Relaxed surfaces of MnNi2 (C2/m)

Miller indices refer to the conventional cell with roughly a = 8.8 Å, b = 5.1 Å, c = 6.2 Å, beta = 90.0°. A slab's termination, or an adsorbate's site, needn't be the most stable one. Unless it was free, the lattice is the bulk crystal's, which may come from another functional.

A (22-1) slab (24 Mn and 48 Ni atoms, net moment 70.2 μB), relaxed in r2SCAN:
72
Lattice="5.0466 0 0 -2.4693 13.1276 0 0 0 24.6053" pbc="T T F"
Mn 2.593 4.34 7.021
Mn 1.353 10.912 6.974
Mn 0.077 0.037 7.139
Mn 0.028 8.674 7.121
Ni 2.571 0.027 7.215
Ni 1.322 2.199 7.238
Ni 3.824 2.165 7.236
Ni 0.035 4.348 7.204
Ni 1.31 6.55 7.214
Ni 2.596 8.701 7.224
Ni -1.174 10.901 7.197
Ni -1.205 6.506 7.254
Ni 1.291 0.718 9.218
Ni 3.824 0.687 9.226
Mn 0.02 2.867 9.237
Ni 2.569 2.896 9.215
Mn 1.317 5.075 9.194
Ni 3.823 5.075 9.209
Ni 0.052 7.297 9.221
Mn 2.59 7.311 9.248
Ni -1.2 9.486 9.202
Ni 1.308 9.464 9.199
Mn 0.084 11.646 9.178
Ni 2.584 11.652 9.191
Ni 0.016 1.458 11.281
Mn 2.562 1.482 11.272
Ni 1.289 3.626 11.286
Ni 3.811 3.66 11.268
Mn 0.038 5.827 11.269
Ni 2.56 5.823 11.279
Ni -1.212 8.03 11.276
Ni 1.304 7.995 11.289
Ni 0.054 10.187 11.264
Mn 2.547 10.167 11.258
Mn -1.2 12.38 11.265
Ni 1.321 12.384 11.265
Ni 2.521 0.003 13.326
Mn 5.044 -0.001 13.336
Ni 1.27 2.166 13.337
Ni 3.792 2.201 13.319
Mn 2.519 4.344 13.333
Ni 0.019 4.368 13.324
Mn -1.234 6.574 13.34
Ni 1.291 6.57 13.34
Mn 0.065 8.787 13.347
Ni 2.558 8.767 13.341
Ni -1.222 10.924 13.33
Ni 1.308 10.959 13.316
Ni 1.259 0.751 15.396
Mn 3.764 0.752 15.412
Ni 2.512 2.93 15.39
Mn 0.014 2.96 15.368
Ni 1.257 5.139 15.38
Ni 3.79 5.109 15.387
Ni 0.028 7.302 15.415
Mn 2.528 7.308 15.428
Ni -1.234 9.469 15.403
Ni 1.304 9.491 15.407
Mn 0.022 11.643 15.357
Ni 2.56 11.657 15.384
Ni -0.001 1.479 17.401
Ni 3.759 3.627 17.367
Ni 1.257 3.661 17.369
Ni 2.51 5.8 17.39
Ni -1.261 8.053 17.408
Ni 0.016 10.254 17.382
Ni -1.23 12.449 17.351
Ni 1.302 12.404 17.392
Mn -0.043 5.79 17.467
Mn 2.584 10.28 17.484
Mn 2.488 1.486 17.585
Mn 1.259 8.042 17.631

A (001) slab (8 Mn and 16 Ni atoms, net moment 23 μB), relaxed in r2SCAN:
24
Lattice="5.0466 0 0 2.5081 4.3792 0 0 0 24.6404" pbc="T T F"
Mn 2.485 1.44 7.062
Ni 5.035 1.45 7.221
Ni 3.761 3.648 7.221
Ni 6.264 3.631 7.259
Ni 2.521 0.007 9.226
Ni 1.259 2.184 9.226
Mn 3.77 2.186 9.229
Mn 7.553 4.378 9.239
Ni 1.272 0.737 11.265
Ni 3.795 0.729 11.307
Ni 2.519 2.93 11.307
Mn 5.07 2.939 11.317
Mn 2.519 1.46 13.323
Ni 5.071 1.469 13.333
Ni 3.795 3.67 13.333
Ni 6.318 3.662 13.375
Mn 0.037 0.021 15.401
Ni 2.56 0.013 15.414
Ni 1.283 2.215 15.414
Mn 3.819 2.214 15.412
Ni 1.325 0.768 17.382
Ni 3.829 0.751 17.42
Ni 2.554 2.949 17.42
Mn 5.104 2.959 17.578

A (110) slab (24 Mn and 48 Ni atoms, net moment 70.4 μB), relaxed in r2SCAN:
72
Lattice="5.0466 0 0 0.0692 12.3614 0 0 0 27.4176" pbc="T T F"
Mn 1.367 12.192 7.066
Ni 3.831 0.038 7.307
Mn 2.55 2.083 7.88
Mn 2.559 8.223 7.881
Ni 0.025 2.033 7.958
Ni 5.086 8.449 8.025
Ni 3.795 10.368 8.603
Ni 1.287 4.065 8.663
Ni 3.826 4.086 8.675
Ni 1.319 10.294 8.658
Mn 0.063 6.202 9.152
Ni 2.564 6.13 9.277
Ni 2.51 0.004 9.366
Mn 0.094 12.353 9.37
Ni 3.812 8.253 10.035
Ni 1.279 2.038 10.085
Ni 3.796 2.065 10.082
Ni 1.319 8.197 10.06
Ni 0.029 4.124 10.778
Mn 2.525 4.093 10.791
Mn 2.551 10.273 10.802
Ni 5.09 10.29 10.799
Ni 1.252 0.007 11.549
Ni 1.285 6.185 11.476
Mn 3.83 6.191 11.455
Mn 3.777 0.004 11.553
Mn 0.056 8.281 12.25
Ni 2.558 8.258 12.244
Mn 0.023 2.104 12.277
Ni 2.523 2.078 12.271
Ni 3.796 4.123 12.972
Ni 1.272 4.157 12.97
Ni 1.3 10.335 12.99
Ni 3.824 10.298 12.999
Mn 2.504 0.013 13.749
Ni 5.03 0.013 13.74
Mn 2.547 6.196 13.669
Ni 5.068 6.196 13.677
Ni 1.255 2.086 14.446
Ni 3.779 2.053 14.448
Ni 3.82 8.236 14.427
Ni 1.296 8.273 14.419
Ni 2.528 4.131 15.147
Mn 5.028 4.105 15.14
Ni 2.562 10.313 15.173
Mn 5.065 10.29 15.168
Ni 3.766 0.024 15.942
Mn 1.274 6.205 15.864
Ni 3.798 6.202 15.868
Mn 1.221 0.018 15.962
Mn 2.526 2.116 16.627
Ni 5.022 2.085 16.639
Mn 2.57 8.298 16.616
Ni 5.077 8.281 16.619
Ni 1.254 4.144 17.336
Ni 3.772 4.171 17.332
Ni 1.308 10.318 17.383
Ni 3.802 10.374 17.358
Mn 5.027 6.218 18.047
Ni 2.487 0.079 18.141
Ni 2.541 6.205 18.052
Mn 4.988 0.007 18.266
Ni 1.225 2.123 18.742
Ni 3.764 2.144 18.755
Ni 1.325 8.203 18.815
Ni 3.801 8.277 18.759
Ni 5.081 10.122 19.392
Mn 2.501 4.126 19.538
Ni 5.026 4.176 19.46
Mn 2.562 10.347 19.537
Ni 1.22 6.171 20.11
Mn 3.753 6.379 20.352
